Relaxed structures from a DFT study of these cases:
- H2O adsorbed on a full inhibitor layer of butanethiol (bound by BuSH + OH* → C4H9S* + H2O; 4.1 per nm²) on amorphous WO3 with 4.1 OH per nm² (a model of tungsten's native oxide)
- the reaction C4H9S* + H2O → BuSH + OH* at a full inhibitor layer of butanethiol (bound by BuSH + OH* → C4H9S* + H2O; 4.1 per nm²) on amorphous WO3 with 4.1 OH per nm² (a model of tungsten's native oxide)

They can include metastable forms and reference structures, such as a clean host or a free molecule. Learned potentials proposed many of the starting structures, and made any amorphous part.

A slab (C24H56O70S6W24), relaxed in r2SCAN+rVV10 with the first 41 atoms held:
180
Lattice="13 0 0 -6.5 11.2583 0 0 0 32.5" pbc="T T F"
O 9.265 6.312 6
O 4.03 7.802 6.834
O 5.083 1.396 6.901
O 6.802 7.093 6.996
W 8.525 6.497 7.505
O 9.619 2.319 7.848
W 5.19 7.299 7.954
O -4.59 11.031 8.09
O 8.461 4.839 8.161
O -3.351 7.589 8.39
W 5.209 1.922 8.495
O -0.436 8.037 8.541
O 4.078 3.421 8.591
O 6.772 2.964 8.651
O 0 2.267 8.779
O 4.562 5.848 8.786
O 1.914 5.646 9.039
W 8.707 3.062 9.056
O 5.324 8.605 9.173
O 6.236 0.538 9.312
O -2.498 9.727 9.434
O 3.776 1.086 9.534
O 7.17 6.813 9.628
W -1.751 8.041 9.59
W 3.143 4.679 9.686
W -3.952 10.958 9.659
O -5.116 9.355 10.006
O -2.032 6.262 10.066
O 8.383 1.628 10.191
O 9.856 3.882 10.182
O 2.038 3.284 10.321
W 0.402 2.379 10.408
O 1.269 0.734 10.642
W 6.707 8.163 10.662
O -0.513 4.042 10.75
W 7.045 0.512 11.014
O 11.819 1.503 11.228
O 2.555 7.682 11.188
O 1.342 10.29 11.179
O 3.686 5.254 11.291
O -0.996 8.367 11.286
O 5.694 9.861 11.231
W -1.922 4.951 11.439
O 5.246 7.334 11.664
O -3.474 10.428 11.743
O 5.421 0.147 11.776
O 9.2 5.73 12.032
O 7.732 7.896 12.185
W 5.195 11.213 12.228
O 3.298 1.788 12.36
W 3.562 7.026 12.385
O 7.202 1.821 12.459
O -1.058 6.127 12.476
O 3.53 10.94 12.642
O 0.582 2.399 12.806
O 10.652 3.731 12.763
W 3.844 0.271 12.879
W -0.809 8.222 13.211
O 0.984 8.703 13.243
W 8.723 6.811 13.349
O -2.798 7.784 13.371
O 2.261 6.012 13.537
O 3.552 8.4 13.623
O -1.379 9.766 13.729
O 6.145 10.922 13.705
O 4.568 5.649 13.973
O 7.842 0.051 14.067
O 7.157 6.061 14.076
O 5.209 1.151 14.17
W 6.846 1.843 14.321
O 2.337 3.394 14.278
W 2.246 9.781 14.251
O -3.82 11.138 14.345
O 8.888 2.703 14.468
W 0.527 2.771 14.515
O 11.483 1.911 14.619
O -0.622 4.155 14.6
O 9.655 5.427 14.581
O 6.393 3.499 14.727
W 10.288 3.731 14.674
O -4.857 8.51 14.78
W 2.963 5.02 14.958
O 3.758 10.681 15.224
S -0.651 7.147 15.283
W 5.971 5.523 15.428
W -4.957 10.149 15.433
O 0.639 1.16 15.506
W 11.693 0.376 15.739
O 1.628 9.283 15.747
O 4.389 4.514 16.055
H -0.956 9.392 16.145
O 6.311 10.195 16.225
S 2.51 6.794 16.348
O 5.749 6.99 16.257
S 7.291 1.037 16.518
O 10.529 3.624 16.513
H -2.355 8.345 16.459
C -1.264 8.403 16.479
H 2.863 2 16.726
S 1.35 3.893 16.763
S 7.6 4.79 16.929
O -4.032 10.059 16.857
H 10.632 2.82 17.061
O 11.239 1.062 17.246
H 8.068 7.15 17.152
H 5.853 2.84 17.28
C 2.462 2.649 17.509
C 6.19 1.892 17.697
H 9.375 6.091 17.729
C 8.293 6.266 17.749
H 5.309 1.256 17.827
H 0.37 8.053 17.817
H 3.3 3.205 17.938
C -0.722 8.11 17.866
H 3.805 5.693 18.047
H 0.911 1.29 18.126
C 2.999 6.43 18.063
H -1.081 7.137 18.222
H 4.328 8.11 18.175
H -0.737 10.167 18.473
H 3.166 0.252 18.581
C 1.734 1.852 18.579
H 2.132 6.003 18.573
H 2.666 8.495 18.589
H -0.961 4.029 18.683
C 3.447 7.735 18.705
H 7.905 2.55 18.807
C -1.128 9.211 18.842
H -2.219 9.307 18.852
C 6.93 2.097 19.013
C 7.804 6.415 19.177
H 6.726 6.613 19.17
C 2.67 0.895 19.311
H 1.278 2.543 19.299
H -4.607 8.476 19.366
H 7.13 1.123 19.476
H 5.984 3.959 19.498
S -1.913 4.486 19.517
H 7.956 5.472 19.711
H 3.453 1.471 19.814
H -5.36 10.718 19.843
H -3.387 7.325 19.881
C 8.538 7.535 19.906
C 6.165 2.993 19.983
H 5.18 2.564 20.193
C 3.765 7.552 20.185
C -0.609 8.945 20.248
C 1.932 0.038 20.327
H 4.519 6.763 20.301
H 0.483 8.876 20.254
H 5.169 9.196 20.304
H -0.901 1.793 20.4
H -1.001 8.001 20.637
H 2.87 7.202 20.712
H 3.518 9.637 20.724
C 4.266 8.844 20.811
H -3.894 10.593 20.82
H -0.896 9.741 20.939
H 1.467 0.656 21.1
H 10.536 2.066 21.139
H 7.924 3.598 21.092
C -1.225 3.815 21.062
H -0.173 4.103 21.134
C 11.599 2.314 21.225
C 6.925 3.198 21.286
C 8.072 7.673 21.349
H 7.009 7.923 21.396
H 7.05 2.252 21.819
H -1.755 4.349 21.856
H 8.215 6.736 21.893
H -4.38 8.454 21.878
H 4.501 8.72 21.869
H 6.408 3.893 21.95
H 5.914 11.012 21.978
C -0.856 1.823 22.562
H 0.213 2.058 22.626
H 10.864 0.086 22.743
C 11.928 0.331 22.767
H -1.338 2.381 23.374
H 5.829 11.251 23.724
